Relaxed point defects in Ca2PtPb (P4/mmm)

Each is one defect in a periodic cell, named by the atoms that it adds and removes. Nearby atoms may have rearranged, and its site needn't be the most stable one. Unless it was free, the lattice is the bulk crystal's, which may come from another functional.

One interstitial H atom (Ca4HPb2Pt2), relaxed in r2SCAN with the lattice free:
9
Lattice="-3.4858 -3.501 0 -6.9716 -0.0001 0 17.4291 0.0001 -8.3399" pbc="T T T"
H 10.397 -1.711 -8.26
Pt 12.264 -1.711 -8.26
Pt 15.503 -1.711 -8.26
Ca 6.912 -3.477 -6.499
Ca 3.426 -3.447 -6.499
Pb 1.683 -1.711 -4.091
Pb 5.169 -1.711 -4.091
Ca -3.546 -3.477 -1.682
Ca -0.06 -3.447 -1.682
